Relaxed point defects in ZnCN2 (I-4m2)

Each is one defect in a periodic cell, named by the atoms that it adds and removes. Nearby atoms may have rearranged, and its site needn't be the most stable one. Unless it was free, the lattice is the bulk crystal's, which may come from another functional.

One N vacancy (C16N31Zn16, charge -3), loosely relaxed in r2SCAN:
63
Lattice="6.7029 6.7029 0 -6.7029 6.7029 0 0 6.7029 9.2521" pbc="T T T"
Zn -0.157 6.667 0
Zn 3.176 9.954 0.045
Zn -0.127 10.093 0.029
Zn 3.192 6.817 0.086
N -3.49 5.039 1.046
N -0.224 8.397 1.025
N -0.056 11.774 1.031
N 3.253 5.017 1.076
N -3.493 8.364 1.084
Zn -0.929 1.932 1.223
N -0.149 5.174 1.199
N 2.95 8.399 1.187
C 3.911 8.521 2.142
C -0.029 8.37 2.232
C 0.029 11.82 2.247
C -3.344 5.066 2.26
C -3.319 8.37 2.297
C -3.325 11.723 2.292
C -0.004 5.14 2.39
C 0.233 2.319 2.787
N 0.14 8.335 3.443
N 3.709 8.394 3.42
N -3.148 8.383 3.51
N -3.221 11.728 3.515
N 3.462 11.799 3.482
N 0.102 11.906 3.474
N 0.107 5.027 3.628
N 0.288 15.185 3.855
Zn 1.973 8.348 4.307
Zn -1.594 5.042 4.605
Zn -1.428 8.425 4.646
Zn -4.9 11.735 4.595
Zn 1.767 11.704 4.557
Zn -1.54 11.758 4.605
Zn -1.591 15.123 4.705
Zn -4.649 8.357 4.786
N 1.757 9.982 5.461
N 1.845 6.744 5.62
N -1.598 6.739 5.657
N -4.77 10.091 5.746
N -1.475 10.101 5.656
N 1.858 13.338 5.738
N -1.565 13.412 5.745
N 5.086 10.119 5.78
C 1.793 9.984 6.708
C 1.684 6.7 6.834
C -5.024 10.091 6.949
C -1.787 10.083 6.871
C 4.885 13.333 6.869
C 4.991 10.088 7.002
C -1.724 13.409 6.961
C 1.656 13.353 6.952
N 1.778 9.987 7.91
N -2.045 10.066 8.041
N 4.734 13.193 8.067
N -5.166 13.329 8.051
N 1.484 16.781 8.149
N -1.85 13.424 8.177
N 1.5 13.388 8.16
N -1.79 16.734 8.219
Zn -0.139 6.935 9.176
Zn 3.153 10.06 9.235
Zn -3.561 13.403 9.219

One N vacancy (C16N31Zn16, charge -1), loosely relaxed in r2SCAN:
63
Lattice="6.7029 6.7029 0 -6.7029 6.7029 0 0 6.7029 9.2521" pbc="T T T"
Zn -0.068 0.427 0.041
Zn -0.047 6.559 0.017
Zn -3.421 6.65 0
Zn -3.405 10.011 0.016
Zn -0.04 10.146 0.028
Zn -0.029 2.81 0.139
N -0.046 4.824 1.034
N -0.022 8.349 1.015
N -0.041 11.893 1.032
N -3.402 4.981 1.099
N 3.304 4.994 1.089
N -3.34 8.325 1.092
N 3.309 8.337 1.085
C 0.031 8.378 2.243
C -0.024 4.94 2.254
C -3.274 8.339 2.315
C 3.351 8.359 2.31
C -3.368 11.712 2.313
C 3.327 11.703 2.323
C -0.016 11.856 2.257
C -6.095 8.878 2.732
N -0.008 5.042 3.482
N -3.212 8.353 3.539
N 0.074 8.417 3.467
N 3.37 8.389 3.535
N -3.345 11.731 3.539
N 3.346 11.724 3.549
N 0.002 11.836 3.489
N -0.087 15.146 3.594
Zn -1.657 5.03 4.601
Zn 1.653 5.06 4.59
Zn -1.541 8.387 4.644
Zn 1.687 8.424 4.645
Zn -1.653 11.727 4.603
Zn 1.649 11.761 4.612
Zn -4.847 8.427 4.662
Zn -1.73 15.072 4.694
N -1.603 6.696 5.676
N 1.664 6.726 5.671
N -4.996 10.099 5.723
N -1.597 10.07 5.685
N 1.65 10.104 5.706
N 5.023 10.07 5.732
N -1.687 13.389 5.734
N 1.686 13.454 5.706
C -1.708 10.074 6.918
C 1.67 10.081 6.941
C -5.021 13.377 6.904
C 1.648 13.415 6.935
C 4.98 13.358 6.903
C -5.038 10.08 6.951
C 5.005 10.065 6.96
C -1.707 13.368 6.962
N -1.765 10.066 8.132
N -5.038 13.326 8.122
N 4.917 13.319 8.119
N 1.665 10.043 8.159
N -1.724 13.345 8.184
N 1.618 13.361 8.157
N -1.712 16.753 8.184
N 1.63 16.756 8.174
Zn 3.312 13.359 9.242
Zn 3.33 16.724 9.248

One N vacancy (C16N31Zn16, charge -2, atomic moments summing to 0.5 μB), loosely relaxed in r2SCAN:
63
Lattice="6.7029 6.7029 0 -6.7029 6.7029 0 0 6.7029 9.2521" pbc="T T T"
Zn -3.428 9.973 0.025
Zn 3.316 9.985 0.016
Zn 0.045 2.501 0.377
N -3.391 4.952 1.112
N 3.322 4.954 1.096
N -0.054 5.241 1.128
N -3.319 8.275 1.081
N 3.271 8.292 1.095
N -0.046 8.487 1.059
N -0.051 11.822 1.06
C -0.01 5.2 2.331
C -3.325 8.325 2.309
C 3.327 8.351 2.32
C 0.004 8.472 2.283
C -3.329 11.685 2.319
C 3.332 11.672 2.336
C 0.003 11.796 2.282
C 0.293 2.412 2.38
N -3.296 8.379 3.532
N 3.362 8.422 3.543
N 0.043 8.46 3.508
N -3.284 11.719 3.544
N 0.042 11.78 3.513
N 0.067 15.28 3.487
N 0.027 5.087 3.57
N 3.346 11.69 3.562
Zn 5.122 8.42 4.515
Zn -1.637 5.023 4.593
Zn -5.016 8.394 4.581
Zn -5.002 11.721 4.59
Zn -1.61 11.74 4.648
Zn -1.62 8.422 4.65
Zn 1.684 8.43 4.671
Zn 1.674 11.706 4.662
N -1.663 6.713 5.65
N 1.729 6.715 5.651
N -4.946 10.064 5.733
N -1.584 10.089 5.728
N 5.025 10.057 5.714
N 1.696 13.42 5.697
N -1.626 13.463 5.665
N 1.658 10.081 5.81
C 4.98 10.041 6.938
C -4.937 13.294 6.878
C 4.925 13.303 6.872
C 1.662 13.426 6.923
C -1.671 13.458 6.891
C 1.618 10.043 7.047
C -1.705 10.057 6.966
C 1.681 16.752 6.956
N -4.957 13.158 8.089
N 4.879 13.174 8.083
N 1.633 13.439 8.148
N -1.705 13.455 8.116
N -1.77 9.999 8.175
N -1.756 16.722 8.164
N 1.615 16.718 8.181
N 1.577 9.978 8.266
Zn -0.051 6.918 9.206
Zn -3.364 13.311 9.24
Zn -0.047 13.476 9.225
Zn -0.071 16.866 9.225
Zn 3.305 13.326 9.251

One N vacancy (C16N31Zn16, charge -4, atomic moments summing to 0.6 μB), loosely relaxed in r2SCAN:
63
Lattice="6.7029 6.7029 0 -6.7029 6.7029 0 0 6.7029 9.2521" pbc="T T T"
Zn 3.181 6.843 0.104
Zn 3.16 9.903 0.075
N -3.495 5.02 1.048
N -0.248 8.428 1.027
N -0.069 11.754 1.038
N 3.241 5.006 1.061
N -3.453 8.332 1.08
N -0.173 5.243 1.208
N 2.894 8.384 1.236
Zn -0.881 1.927 1.381
C 3.921 8.495 2.139
C -0.047 8.397 2.233
C -3.351 5.052 2.262
C -3.306 8.35 2.3
C -3.333 11.71 2.277
C 0.028 11.792 2.25
C -0.024 5.195 2.397
C -6.179 9.134 2.727
N 0.129 8.359 3.442
N 3.709 8.391 3.429
N -3.124 8.354 3.511
N -3.222 11.721 3.499
N 3.453 11.789 3.483
N 0.105 11.885 3.478
N 0.088 5.088 3.634
N 0.348 15.24 3.816
Zn 1.981 8.352 4.294
Zn -1.603 5.028 4.612
Zn -4.908 11.717 4.578
Zn -1.546 11.744 4.594
Zn 1.763 11.708 4.569
Zn -1.461 15.094 4.577
Zn -1.43 8.41 4.652
Zn -4.677 8.367 4.763
N 1.746 9.985 5.472
N 1.834 6.737 5.618
N -1.598 6.726 5.671
N -1.472 10.093 5.657
N -1.567 13.398 5.725
N -4.72 10.116 5.767
N 5.085 10.093 5.76
N 1.875 13.326 5.755
C 1.772 9.976 6.718
C 1.679 6.684 6.832
C -1.821 10.083 6.863
C 4.869 13.334 6.882
C -1.728 13.406 6.936
C -5.012 10.103 6.96
C 4.972 10.071 6.979
C 1.656 13.347 6.965
N 1.747 9.963 7.921
N -2.11 10.075 8.024
N 4.71 13.212 8.079
N -5.173 13.308 8.051
N -1.855 13.44 8.155
N 1.487 13.4 8.172
N -1.822 16.724 8.198
N 1.466 16.76 8.156
Zn -0.14 6.983 9.223
Zn -3.558 13.381 9.211
Zn -0.18 13.415 9.241
Zn -0.154 16.805 9.249
Zn 3.124 10.026 9.25

One Zn vacancy (C16N32Zn15, charge -1, atomic moments summing to 0.8 μB), relaxed in r2SCAN:
63
Lattice="6.7029 6.7029 0 -6.7029 6.7029 0 0 6.7029 9.2521" pbc="T T T"
Zn -3.4 6.705 0.033
Zn 3.4 6.706 0.032
N -0.002 5.019 1.031
N -0.002 8.382 1.035
N -3.339 5.018 1.086
N 3.339 5.018 1.084
N -3.34 8.39 1.086
N 3.34 8.391 1.084
N 0.002 1.886 1.236
N 0.003 11.518 1.24
C -0.001 4.962 2.253
C -3.357 8.396 2.311
C -0.001 8.439 2.256
C 3.355 8.396 2.309
C -3.35 11.714 2.308
C 3.348 11.714 2.311
C 0 11.671 2.425
C 0 15.138 2.421
N -0.001 4.885 3.476
N -3.36 8.401 3.536
N 3.357 8.401 3.534
N -0.001 8.516 3.479
N -3.349 11.71 3.533
N 3.346 11.708 3.536
N -0.002 11.871 3.663
N -0.002 14.937 3.659
Zn -1.654 5.018 4.598
Zn 1.651 5.015 4.598
Zn -1.658 8.384 4.598
Zn 1.655 8.385 4.597
Zn -1.706 11.756 4.66
Zn 1.701 11.757 4.661
Zn -1.701 15.052 4.66
Zn 1.697 15.051 4.661
N -1.557 6.701 5.585
N 1.562 6.701 5.585
N -1.698 10.049 5.702
N 1.695 10.05 5.703
N -5.01 10.055 5.704
N 5.008 10.057 5.703
N -1.799 13.405 5.771
N 1.792 13.404 5.772
C -1.743 6.702 6.825
C 1.745 6.702 6.824
C -5.014 10.053 6.929
C -1.692 10.052 6.927
C 1.691 10.052 6.928
C 5.013 10.054 6.927
C -1.726 13.405 6.995
C 1.723 13.405 6.996
N -4.827 13.405 8.013
N 4.825 13.405 8.012
N -1.686 10.068 8.152
N 1.686 10.068 8.153
N -1.673 13.405 8.216
N 1.673 13.405 8.217
N -1.684 16.741 8.153
N 1.684 16.741 8.154
Zn 0 10.007 9.195
Zn -3.352 10.057 9.246
Zn 3.352 10.056 9.246
Zn 0 13.405 9.249
Zn 0 16.8 9.203

One C vacancy (C15N32Zn16, charge -4), loosely relaxed in r2SCAN:
63
Lattice="6.7029 6.7029 0 -6.7029 6.7029 0 0 6.7029 9.2521" pbc="T T T"
Zn 3.437 6.693 0.003
Zn -3.366 9.968 0.018
Zn -6.575 6.98 0.208
Zn -0.023 3.226 0.32
N -3.34 5.007 1.079
N 3.351 4.992 1.067
N -0.017 5.206 1.067
N -3.184 8.33 1.12
N 3.396 8.351 1.082
N 0.053 8.491 1.134
N 0.009 11.815 1.105
N 0.347 1.74 1.429
C -0.01 5.174 2.288
C -3.34 8.355 2.341
C 3.245 8.378 2.311
C -3.356 11.702 2.292
C 0.006 11.728 2.325
C 3.349 11.721 2.303
C -0.038 8.431 2.355
N -0.061 14.738 2.722
N -0.004 5.114 3.52
N 3.166 8.413 3.521
N 0 11.513 3.541
N -3.356 11.697 3.515
N 3.344 11.738 3.528
N -3.464 8.384 3.557
N -0.123 8.351 3.578
Zn 1.176 14.949 4.338
Zn -1.22 15.079 4.323
Zn 1.67 5.014 4.613
Zn -1.674 5.094 4.626
Zn 1.666 11.636 4.631
Zn -1.668 11.712 4.609
Zn 1.584 8.34 4.681
Zn -1.826 8.406 4.67
N -1.673 6.749 5.745
N 1.606 6.663 5.728
N -4.967 10.116 5.723
N -1.768 13.347 5.656
N 1.759 13.267 5.706
N 1.58 10.004 5.795
N -1.696 10.061 5.761
N 4.892 10.225 5.754
C -4.964 10.137 6.938
C -1.802 13.287 6.884
C 1.811 13.279 6.925
C -1.637 6.716 6.977
C 1.615 10.027 7.025
C -1.672 10.091 6.993
C 4.923 10.217 6.969
C -4.962 13.336 6.955
N -1.661 13.47 8.113
N 1.62 10.007 8.25
N -1.637 10.089 8.216
N -4.951 13.379 8.181
N 1.782 13.431 8.157
N 5.123 13.415 8.198
N -1.703 16.772 8.203
N 1.699 16.755 8.178
Zn 0.04 13.572 9.118
Zn -3.271 13.403 9.235
Zn 3.36 16.715 9.247
Zn 0.001 16.843 9.208

One C vacancy (C15N32Zn16, charge -2), loosely relaxed in r2SCAN:
63
Lattice="6.7029 6.7029 0 -6.7029 6.7029 0 0 6.7029 9.2521" pbc="T T T"
Zn -0.005 3.177 0.438
Zn -0.011 13.583 0.435
N 3.177 8.383 1.046
N -3.345 5.03 1.085
N 3.357 5.035 1.084
N 0.008 5.124 1.12
N -3.216 8.382 1.059
N -0.004 8.38 1.08
N 0.008 11.639 1.121
N -0.143 1.675 1.576
C -3.347 5.028 2.312
C 3.356 5.034 2.312
C 0.003 5.157 2.344
C -3.219 8.381 2.287
C 0.008 8.379 2.309
C 3.229 8.382 2.273
C 0.003 11.602 2.345
N -0.015 15.052 3.046
N -3.242 8.38 3.512
N 0.015 8.377 3.538
N 3.277 8.381 3.497
N -3.35 11.735 3.539
N 3.354 11.73 3.54
N -0.001 5.181 3.572
N -0.001 11.569 3.573
Zn -5.202 8.373 4.173
Zn 5.209 8.375 4.203
Zn -1.646 8.379 4.701
Zn 1.684 8.382 4.693
Zn -5.035 11.74 4.653
Zn -1.668 11.718 4.653
Zn 1.668 11.716 4.652
Zn 5.035 11.737 4.653
N -5.044 9.995 5.617
N 5.037 9.999 5.627
N -1.663 13.46 5.627
N 1.657 13.463 5.617
N -1.647 6.694 5.795
N 1.658 6.699 5.791
N -1.647 10.061 5.799
N 1.658 10.059 5.794
C -5.029 10.012 6.84
C 5.026 10.013 6.849
C -1.675 13.448 6.85
C 1.674 13.449 6.839
C -1.627 10.052 7.034
C 1.64 10.054 7.03
C -5.063 13.408 7.027
C 5.075 13.408 7.03
N -1.683 13.432 8.086
N 1.686 13.429 8.075
N -1.683 16.734 8.085
N 1.685 16.737 8.076
N -1.614 10.038 8.257
N 1.623 10.045 8.253
N -5.081 13.421 8.25
N 5.087 13.425 8.253
Zn -3.363 10.05 9.223
Zn 3.363 10.054 9.225
Zn -3.342 13.416 9.224
Zn 0.006 13.414 9.173
Zn 3.342 13.421 9.223
Zn 0.004 16.752 9.173

One C vacancy (C15N32Zn16, charge -3, atomic moments summing to 0.6 μB), loosely relaxed in r2SCAN:
63
Lattice="6.7029 6.7029 0 -6.7029 6.7029 0 0 6.7029 9.2521" pbc="T T T"
Zn 3.428 6.713 0.002
Zn -3.366 10.014 0.019
Zn 3.351 10.044 0
Zn -6.577 6.931 0.227
Zn -0.038 3.184 0.341
N -3.329 5.037 1.082
N 3.354 5.019 1.083
N -0.018 5.155 1.084
N -3.179 8.356 1.102
N 0.042 8.445 1.128
N 3.375 8.373 1.095
N 0.011 11.77 1.106
N 0.341 1.687 1.456
C -3.352 5.041 2.307
C 3.35 5.025 2.308
C -0.012 5.144 2.308
C -3.344 8.367 2.322
C 3.273 8.392 2.325
C 0.005 11.695 2.328
C -0.036 8.403 2.352
N -0.088 14.61 2.719
N -0.009 5.098 3.538
N -3.475 8.384 3.539
N 3.233 8.422 3.543
N 0 11.523 3.549
N -3.356 11.728 3.533
N 3.338 11.746 3.533
N -0.106 8.354 3.577
Zn -1.293 15.124 4.242
Zn 1.187 14.942 4.293
Zn -1.684 5.08 4.645
Zn 1.664 11.642 4.643
Zn -5.039 11.705 4.628
Zn -1.668 11.731 4.619
Zn -1.827 8.414 4.658
Zn 1.613 8.365 4.666
N -1.678 13.417 5.632
N 1.629 6.676 5.731
N -4.992 10.083 5.715
N 4.913 10.157 5.722
N 1.7 13.311 5.693
N -1.687 6.75 5.754
N 1.594 10.009 5.807
N -1.703 10.076 5.761
C -4.984 10.105 6.932
C 4.941 10.151 6.94
C 1.753 13.339 6.912
C -1.68 13.401 6.854
C -1.634 6.731 6.985
C 1.609 10.018 7.038
C -1.675 10.086 6.994
C -5 13.378 6.96
N 1.762 13.443 8.147
N -1.633 13.464 8.092
N -1.644 10.085 8.217
N -4.964 13.406 8.183
N 5.13 13.432 8.208
N -1.704 16.76 8.177
N 1.691 16.752 8.173
N 1.608 10.005 8.263
Zn -3.268 13.423 9.23
Zn 0.048 13.507 9.176
Zn -0.005 16.811 9.21

One C vacancy (C15N32Zn16, charge -1, atomic moments summing to 0.7 μB), loosely relaxed in r2SCAN:
63
Lattice="6.7029 6.7029 0 -6.7029 6.7029 0 0 6.7029 9.2521" pbc="T T T"
Zn 0.162 3.194 0.363
Zn 6.531 6.867 0.362
N -3.351 5.028 1.084
N 3.351 5.032 1.084
N 0.029 5.091 1.113
N -3.239 8.388 1.059
N -0.005 8.383 1.083
N 3.231 8.374 1.057
N -0.029 11.672 1.113
N 0.005 1.677 1.618
C -3.351 5.026 2.312
C 3.35 5.03 2.312
C 0.016 5.125 2.339
C -3.253 8.397 2.286
C 0.002 8.382 2.313
C 3.257 8.361 2.283
C -0.017 11.636 2.339
N 0.006 15.078 2.991
N 3.298 8.345 3.51
N -3.285 8.406 3.512
N 0.005 8.382 3.543
N -3.354 11.731 3.541
N 3.351 11.727 3.54
N 0.004 5.144 3.566
N -0.007 11.616 3.566
Zn -5.187 8.544 4.259
Zn -1.503 14.914 4.257
Zn 1.668 11.791 4.65
Zn 1.677 5.13 4.662
Zn -1.674 8.323 4.69
Zn 1.679 8.429 4.686
Zn -1.681 11.623 4.66
Zn 5.034 11.669 4.651
N 5.118 9.894 5.584
N -5.038 10.082 5.635
N -1.665 13.378 5.636
N 1.587 13.564 5.585
N -1.683 6.63 5.785
N 1.643 6.762 5.832
N -1.634 9.993 5.832
N 1.688 10.123 5.785
C 1.605 13.513 6.811
C -1.607 16.648 6.809
C -4.992 10.065 6.859
C -1.712 13.397 6.86
C 1.686 10.087 7.017
C 5.018 13.371 7.017
C 1.567 6.774 7.065
C -1.565 9.984 7.065
N 1.613 13.442 8.043
N -1.618 16.721 8.042
N -1.751 13.399 8.092
N 1.747 16.77 8.091
N 1.702 10.042 8.241
N 4.997 13.417 8.241
N -1.516 9.965 8.291
N -5.19 13.497 8.29
Zn -3.292 10.048 9.224
Zn -3.417 13.414 9.229
Zn -0.054 13.412 9.187
Zn 3.243 13.405 9.212
Zn -3.247 16.767 9.215
Zn 0.052 16.764 9.183

One interstitial N atom (C16N33Zn16, charge +1), loosely relaxed in r2SCAN:
65
Lattice="6.7029 6.7029 0 -6.7029 6.7029 0 0 6.7029 9.2521" pbc="T T T"
Zn -6.664 6.713 0.031
Zn 0.039 6.732 0.025
Zn 3.368 6.699 0.022
Zn -3.34 6.755 0.026
Zn -3.379 10.085 0.183
Zn 0.319 10.074 0.327
N 0.052 1.709 1.081
N -3.319 5.044 1.05
N 0.053 5.03 1.073
N 3.381 8.405 1.056
N 3.342 5.083 1.185
N 0.141 8.32 1.225
N -3.372 8.377 1.184
N 0.14 11.823 1.22
C 0.017 1.689 2.301
C -3.418 5.111 2.266
C 0.02 5.065 2.293
C 3.285 8.351 2.272
C 0.01 8.347 2.444
C -3.389 8.401 2.41
C -3.384 11.764 2.411
C 0.009 11.808 2.44
N -0.017 5.122 3.521
N 3.215 8.263 3.495
N 3.213 11.916 3.488
N -0.019 15.054 3.53
N -3.41 8.435 3.633
N -3.409 11.734 3.634
N -0.083 8.395 3.662
N -0.083 11.773 3.659
Zn -1.754 5.327 4.376
Zn -1.753 14.824 4.382
Zn 1.603 5.058 4.691
Zn -1.755 8.423 4.723
Zn 1.622 8.391 4.691
Zn -1.753 11.728 4.722
Zn 1.624 11.793 4.692
Zn 1.603 15.132 4.696
N 4.725 10.091 5.183
N 1.695 10.092 5.732
N -1.721 6.701 5.757
N 1.643 6.728 5.758
N -5.182 10.097 5.776
N -1.734 10.076 5.777
N -1.728 13.447 5.762
N 1.641 13.458 5.759
C 4.846 10.048 6.362
C 1.674 6.733 6.982
C -1.644 10.073 6.996
C 1.757 10.085 6.957
C 5.028 13.345 6.979
C 1.676 13.443 6.982
C -1.681 13.505 6.984
C 1.63 16.793 7
N -1.15 16.73 7.474
N -1.571 10.069 8.217
N 1.808 10.076 8.182
N 5.062 13.288 8.205
N -5.003 13.444 8.206
N 1.703 13.422 8.206
N -1.647 13.564 8.21
N 1.742 16.787 8.219
N -1.515 16.765 8.658
Zn -3.252 10.072 9.24
Zn 0.106 10.066 9.247

One interstitial N atom (C16N33Zn16, charge +3), loosely relaxed in r2SCAN:
65
Lattice="6.7029 6.7029 0 -6.7029 6.7029 0 0 6.7029 9.2521" pbc="T T T"
Zn -0.302 6.197 0.023
Zn 2.988 3.417 0.242
N -0.582 11.322 0.191
N -3.436 8.402 1.044
N 3.069 8.496 1.01
N -0.103 1.379 1.071
N -0.038 4.609 1.13
N -3.454 5.091 1.106
N 3.316 5.127 1.071
N -0.057 7.76 1.216
N -0.211 10.751 1.314
C 3.216 8.507 2.235
C -0.029 4.808 2.338
C -3.386 5.098 2.33
C 3.365 5.162 2.303
C -3.399 8.428 2.276
C -0.044 14.927 2.283
C -0.034 8.113 2.385
C -0.045 11.453 2.382
N -0.011 5.048 3.538
N -3.38 8.472 3.494
N -0.01 8.521 3.537
N 3.328 8.531 3.454
N -3.301 11.909 3.52
N 0.063 11.866 3.488
N 0 15.101 3.5
N 3.363 11.815 3.555
Zn 4.992 8.294 4.412
Zn -1.709 8.596 4.545
Zn 1.679 5.146 4.578
Zn -1.66 5.248 4.581
Zn -5.029 8.46 4.591
Zn 1.663 8.477 4.605
Zn -1.734 11.894 4.711
Zn 1.777 11.856 4.708
N -1.767 6.933 5.614
N -5.022 10.163 5.625
N 1.688 6.802 5.665
N -1.623 10.223 5.681
N 1.766 10.152 5.679
N -1.684 13.594 5.718
N 1.609 13.519 5.76
N 5.198 10.647 6.187
C -1.883 6.877 6.822
C -4.917 10.069 6.836
C 1.594 6.728 6.881
C -1.616 10.125 6.902
C 1.717 10.084 6.9
C -1.777 13.492 6.938
C 1.491 13.507 6.971
C -1.229 17.422 7.33
N 4.751 13.457 8.046
N -1.603 9.998 8.118
N 1.66 9.996 8.119
N -5.191 13.343 8.106
N -1.859 13.345 8.147
N 1.884 16.674 8.056
N 1.385 13.51 8.209
N -0.917 17.123 8.574
Zn 6.475 13.381 8.99
Zn 0.001 9.735 9.211
Zn -3.202 10.216 9.218
Zn -3.546 13.447 9.221
Zn 3.164 13.46 9.208
Zn 0.953 15.45 9.187

One interstitial N atom (C16N33Zn16, charge -1), loosely relaxed in r2SCAN:
65
Lattice="6.7029 6.7029 0 -6.7029 6.7029 0 0 6.7029 9.2521" pbc="T T T"
Zn -3.263 3.363 0
Zn 3.295 3.38 0.005
Zn -3.41 6.734 0.015
Zn 3.438 6.732 0.012
Zn 0.009 6.754 0.039
Zn 0.01 10.135 0.029
N -0.061 1.774 0.458
N -3.344 5.047 1.072
N 0.009 5.039 1.054
N 3.366 5.053 1.077
N -3.508 8.412 1.082
N 0.002 8.449 1.065
N 3.492 8.406 1.09
N 0.01 11.842 1.064
N -0.025 1.921 1.758
C -0.002 4.923 2.272
C -3.353 5.02 2.295
C 3.348 5.028 2.299
C -3.471 8.381 2.311
C 0.006 8.394 2.285
C 3.471 8.377 2.318
C -0.001 11.837 2.288
C 0 15.05 2.905
N -0.011 4.831 3.499
N -3.402 8.339 3.533
N 0.008 8.324 3.505
N 3.412 8.335 3.541
N -3.369 11.699 3.522
N 3.341 11.689 3.518
N -0.011 11.808 3.518
N 0.009 14.929 4.165
Zn -1.676 8.325 4.545
Zn 1.687 8.322 4.551
Zn -5.05 11.618 4.589
Zn 5.023 11.611 4.582
Zn -1.688 11.742 4.587
Zn 1.663 11.736 4.591
Zn -1.78 15.011 4.842
Zn 1.798 15.013 4.844
N -1.643 6.639 5.574
N 1.628 6.641 5.587
N -1.66 10.007 5.566
N 1.643 10.002 5.577
N -4.869 10.067 5.814
N 4.859 10.064 5.812
N -1.885 13.263 5.841
N 1.873 13.259 5.84
C -1.73 10.135 6.783
C 1.733 10.123 6.794
C -4.989 13.313 6.81
C 4.994 13.304 6.799
C -4.949 10.078 7.035
C 4.96 10.075 7.031
C -1.761 13.344 7.054
C 1.77 13.34 7.055
N -1.757 10.314 7.991
N 1.775 10.289 8.004
N 4.968 13.245 8.018
N -4.949 13.265 8.03
N -1.675 13.482 8.269
N 1.698 13.473 8.272
N -1.673 16.756 8.254
N 1.698 16.762 8.259
Zn 0.005 10.222 8.986
Zn 0.006 6.698 9.056

One interstitial N atom (C16N33Zn16, charge -3), loosely relaxed in r2SCAN:
65
Lattice="6.7029 6.7029 0 -6.7029 6.7029 0 0 6.7029 9.2521" pbc="T T T"
Zn -3.361 3.432 0.013
Zn 0.099 3.433 0.011
Zn 3.312 6.747 0.017
Zn -6.658 6.752 0.01
Zn -3.412 6.99 0.123
Zn 0.065 6.994 0.12
Zn -3.307 9.894 0.11
Zn 0.049 9.905 0.106
N -0.143 1.744 1.058
N -3.357 5.13 1.069
N 0.041 5.133 1.069
N 3.357 5.059 1.074
N 3.521 8.441 1.063
N 0.025 11.767 1.072
N -3.919 8.458 1.29
N 0.566 8.456 1.301
N -1.682 8.622 1.711
C -3.365 5.066 2.29
C -0.005 5.068 2.289
C 3.351 5.053 2.297
C 3.446 8.401 2.283
C 6.609 8.404 2.279
C -2.938 8.463 2.272
C -0.429 8.471 2.274
C -0.021 11.757 2.294
N -0.04 4.99 3.516
N 3.387 8.35 3.509
N -3.362 11.742 3.527
N -0.053 11.738 3.524
N 3.329 11.692 3.517
N -0.052 15.051 3.505
N -3.214 8.344 3.559
N -0.148 8.344 3.559
Zn -4.923 8.318 4.374
Zn 1.562 8.323 4.38
Zn 1.651 4.979 4.595
Zn -1.708 11.729 4.647
Zn 1.64 11.687 4.597
Zn 4.995 11.723 4.609
Zn -1.684 8.368 4.685
Zn -1.682 15.055 4.663
N -5.084 9.983 5.647
N 1.673 9.988 5.65
N 1.687 6.672 5.656
N 5.011 10.047 5.72
N 1.626 13.38 5.656
N -1.699 6.619 5.784
N -1.712 10.108 5.793
N -1.688 13.395 5.782
C 1.672 6.708 6.882
C -5.012 10.039 6.873
C 1.689 10.049 6.877
C 1.671 13.418 6.882
C -1.666 10.145 7.013
C -1.679 13.448 7.017
C 5.018 13.353 7.004
C -1.657 16.777 6.953
N 1.718 10.118 8.101
N -5.035 13.46 8.108
N 1.696 13.473 8.107
N 1.73 16.801 8.097
N -1.63 10.162 8.239
N 5.03 13.424 8.229
N -1.673 13.516 8.238
N -1.628 16.807 8.174

One interstitial N atom (C16N33Zn16, charge +2, atomic moments summing to 0.7 μB), loosely relaxed in r2SCAN:
65
Lattice="6.7029 6.7029 0 -6.7029 6.7029 0 0 6.7029 9.2521" pbc="T T T"
Zn 3.351 3.445 0.119
Zn 0.595 9.149 0.069
N -0.7 11.437 0.138
N -3.351 8.422 1.04
N -0.035 1.41 1.052
N -0.025 4.649 1.12
N -3.444 5.079 1.065
N 3.287 5.165 1.094
N 3.195 8.495 1.071
N -0.011 7.774 1.216
N -0.294 10.78 1.268
C -0.026 4.813 2.33
C -3.397 5.08 2.29
C 3.328 5.166 2.321
C -3.365 8.457 2.268
C 3.286 8.506 2.293
C -0.014 14.938 2.267
C -0.009 8.088 2.4
C -0.115 11.394 2.365
N -0.026 5.011 3.541
N -3.379 8.509 3.488
N 3.346 8.526 3.521
N 0.021 11.8 3.483
N 3.338 11.785 3.516
N -3.342 11.865 3.545
N 0.009 15.091 3.487
N -0.002 8.465 3.561
Zn 5.027 8.286 4.447
Zn 1.651 5.094 4.599
Zn -1.694 5.208 4.563
Zn -5.023 8.439 4.59
Zn 1.673 8.462 4.639
Zn -1.719 8.573 4.561
Zn -1.726 11.848 4.674
Zn 1.736 11.833 4.661
N -1.775 6.893 5.592
N 1.681 6.769 5.67
N -5.034 10.118 5.681
N 1.727 10.149 5.698
N -1.645 10.194 5.702
N -1.663 13.546 5.715
N 1.624 13.495 5.711
N 5.138 10.583 6.127
C -1.898 6.891 6.805
C 1.61 6.729 6.891
C -4.967 10.036 6.894
C -1.588 10.117 6.923
C 1.781 10.092 6.92
C 1.528 13.443 6.931
C -1.744 13.474 6.938
C 5.297 10.663 7.295
N 4.729 13.562 8.03
N -1.535 10.024 8.144
N 1.82 10.014 8.144
N -5.163 13.386 8.117
N 1.827 16.652 8.12
N -1.813 13.364 8.153
N 1.445 13.392 8.156
N -1.318 17.182 8.588
Zn 6.468 13.404 8.972
Zn 0.139 9.778 9.202
Zn -3.184 10.154 9.215
Zn -0.195 12.932 9.232
Zn -3.508 13.46 9.228
Zn 3.14 13.511 9.225
